Relaxed crystal structures

AgS2 (Pa-3), relaxed in PBEsol:
{"group": "Pa-3", "cell": {"a": 6.103}, "sites": [["Ag", "4a", 0, 0, 0], ["S", "8c", 0.4046, 0.4046, 0.4046]]}

AgTeS (P213), relaxed in PBEsol:
{"group": "P2_13", "cell": {"a": 6.495}, "sites": [["Ag", "4a", 0.978, 0.978, 0.978], ["S", "4a", 0.4016, 0.4016, 0.4016], ["Te", "4a", 0.6143, 0.6143, 0.6143]]}
